Relaxed structures: R32 Ni3Se2(10-11) on F-43m SiC(110)

3 cells of Ni3Se2(10-11) on 4 of SiC(110), with [1-210] along [1-10]; the film is strained by +3.2% and −1.5% in the plane and −0.6% along its normal. The learned potential PET-MAD placed the film on the substrate, for up to three pairs of terminations. DFT then relaxed up to 6 Å on each side of the interface, with the rest of the substrate held and the rest of the film rigid, and the same atoms of each slab alone.

The interface (48 C, 27 Ni, 18 Se and 48 Si atoms), relaxed in r2SCAN+rVV10:
141
Lattice="-6.1523 0 0 -3.0762 -8.7007 0 0 0 43.2" pbc="T T F"
C -6.155 -7.572 7.05
C -3.079 -7.572 7.05
C -6.155 -3.221 7.05
C -3.079 -3.221 7.05
Si -7.694 -6.748 7.288
Si -4.618 -6.748 7.288
Si -4.618 -2.398 7.288
Si -1.542 -2.398 7.288
Si -6.154 -8.698 8.519
Si -3.077 -8.698 8.519
Si -6.153 -4.348 8.519
Si -3.077 -4.348 8.519
C -7.692 -5.41 8.557
C -4.616 -5.41 8.557
C -4.616 -1.059 8.557
C -1.54 -1.059 8.557
C -6.154 -7.616 10.101
C -3.078 -7.616 10.101
Si -7.692 -6.528 10.128
Si -4.616 -6.528 10.128
C -6.154 -3.266 10.101
C -3.078 -3.266 10.101
Si -4.616 -2.178 10.128
Si -1.539 -2.178 10.128
Si -6.153 -8.698 11.642
Si -3.077 -8.698 11.642
C -7.692 -5.434 11.646
C -4.616 -5.434 11.646
Si -6.153 -4.348 11.642
Si -3.077 -4.348 11.642
C -4.616 -1.084 11.646
C -1.54 -1.084 11.646
C -6.152 -7.613 13.181
C -3.076 -7.613 13.181
Si -7.69 -6.526 13.181
Si -4.614 -6.526 13.181
C -6.152 -3.263 13.181
C -3.076 -3.263 13.181
Si -4.614 -2.175 13.181
Si -1.538 -2.175 13.181
C -7.69 -5.438 14.719
C -4.614 -5.438 14.719
Si -6.152 -4.35 14.719
Si -3.076 -4.35 14.719
C -4.614 -1.088 14.719
C -1.538 -1.088 14.719
Si -3.076 0 14.719
Si 0 0 14.719
C -6.152 -7.613 16.257
C -3.076 -7.613 16.257
Si -7.69 -6.526 16.257
Si -4.614 -6.526 16.257
C -6.152 -3.263 16.257
C -3.076 -3.263 16.257
Si -4.614 -2.175 16.257
Si -1.538 -2.175 16.257
C -7.69 -5.438 17.795
C -4.614 -5.438 17.795
Si -6.152 -4.35 17.795
Si -3.076 -4.35 17.795
C -4.614 -1.088 17.795
C -1.538 -1.088 17.795
Si -3.076 0 17.795
Si 0 0 17.795
C -6.155 -7.609 19.335
C -3.077 -7.61 19.337
Si -7.693 -6.526 19.333
Si -4.614 -6.527 19.338
C -6.154 -3.268 19.328
C -3.079 -3.269 19.34
Si -4.618 -2.176 19.334
Si -1.54 -2.178 19.325
C -1.543 -1.075 20.842
Si -6.148 -8.695 20.869
Si -3.097 -8.689 20.879
C -7.69 -5.462 20.885
C -4.615 -5.461 20.885
Si -6.146 -4.376 20.856
Si -3.081 -4.37 20.882
C -4.625 -1.062 20.876
C -6.156 -3.256 22.34
Si -7.705 -6.562 22.431
C -3.075 -3.223 22.375
Si -4.619 -2.201 22.359
Si -1.521 -2.193 22.351
C -6.146 -7.638 22.461
C -3.103 -7.612 22.466
Si -4.635 -6.481 22.495
C -7.765 -5.371 23.851
C -4.674 -5.26 23.913
Si -6.253 -4.275 23.927
C -1.469 -1.234 23.914
C -4.602 -1.134 23.947
Si -2.967 -0.182 23.867
Si -6.17 -0.094 23.925
Si -3.116 -4.229 23.967
Ni -1.095 -2.665 25.367
Ni -7.599 -8.438 25.545
Se -8.176 -6.15 25.587
Se -5.021 -2.257 25.641
Ni -4.331 -5.791 25.771
Se -5.141 -7.926 25.942
Ni -3.267 -3.592 26.221
Ni -0.378 -0.637 26.753
Ni -6.504 -6.5 27.044
Ni -7.273 -4.257 27.537
Se -1.959 -2.149 27.641
Ni -4.239 -1.403 27.676
Se -4.954 -4.848 27.799
Ni -4.235 -7.142 27.926
Se -8.178 -7.939 28.004
Se -1.907 -5.054 29.765
Ni -1.166 -2.854 29.82
Se -5.015 -2.219 29.82
Se -5.022 -8.027 29.892
Ni -4.224 -5.716 29.88
Ni -4.201 -0.035 29.92
Ni -6.488 -6.499 30.897
Ni -3.412 -3.599 30.897
Ni -0.336 -0.699 30.897
Se -8.086 -7.877 31.947
Ni -4.22 -7.221 31.936
Se -5.01 -4.977 31.947
Ni -7.296 -4.321 31.936
Se -1.934 -2.076 31.947
Ni -4.22 -1.42 31.936
Ni -7.316 -8.636 33.989
Se -4.986 -8.035 33.986
Ni -4.24 -5.736 33.989
Se -1.91 -5.134 33.986
Ni -1.164 -2.835 33.989
Se -4.986 -2.234 33.986
Ni -6.449 -6.545 35.083
Ni -3.372 -3.645 35.083
Ni -0.296 -0.745 35.083
Ni -4.038 -7.212 35.922
Ni -7.115 -4.312 35.922
Ni -4.038 -1.411 35.922
Se -8.019 -7.987 36.196
Se -4.943 -5.087 36.196
Se -1.867 -2.187 36.196

The strained slab of R32 Ni3Se2(10-11) alone (27 Ni and 18 Se atoms), relaxed in r2SCAN+rVV10:
45
Lattice="-6.1523 0 0 -3.0762 -8.7007 0 0 0 24" pbc="T T F"
Se -4.96 -7.917 6.707
Se -1.884 -5.017 6.707
Se -4.96 -2.116 6.707
Ni -7.144 -8.691 6.968
Ni -4.067 -5.791 6.968
Ni -7.143 -2.891 6.968
Ni -6.478 -6.465 7.813
Ni -3.402 -3.564 7.813
Ni -0.326 -0.664 7.813
Se -8.093 -7.87 8.913
Ni -4.253 -7.258 8.902
Se -5.017 -4.97 8.913
Ni -7.33 -4.358 8.902
Se -1.941 -2.07 8.913
Ni -4.253 -1.457 8.902
Se -5.039 -8.034 10.95
Se -1.963 -5.133 10.95
Se -5.039 -2.233 10.95
Ni -7.33 -8.698 10.966
Ni -4.254 -5.797 10.966
Ni -1.178 -2.897 10.966
Ni -6.519 -6.528 12.003
Ni -3.442 -3.627 12.003
Ni -0.366 -0.727 12.003
Ni -4.25 -7.249 13.042
Ni -7.327 -4.349 13.042
Ni -4.25 -1.449 13.042
Se -8.117 -7.905 13.053
Se -5.04 -5.005 13.053
Se -1.964 -2.105 13.053
Ni -7.347 -8.664 15.095
Se -5.016 -8.063 15.092
Ni -4.271 -5.764 15.095
Se -1.94 -5.163 15.092
Ni -1.195 -2.864 15.095
Se -5.016 -2.263 15.092
Ni -6.479 -6.573 16.189
Ni -3.403 -3.673 16.189
Ni -0.327 -0.773 16.189
Ni -4.069 -7.24 17.029
Ni -7.145 -4.34 17.029
Ni -4.069 -1.44 17.029
Se -8.05 -8.016 17.303
Se -4.973 -5.116 17.303
Se -1.897 -2.216 17.303
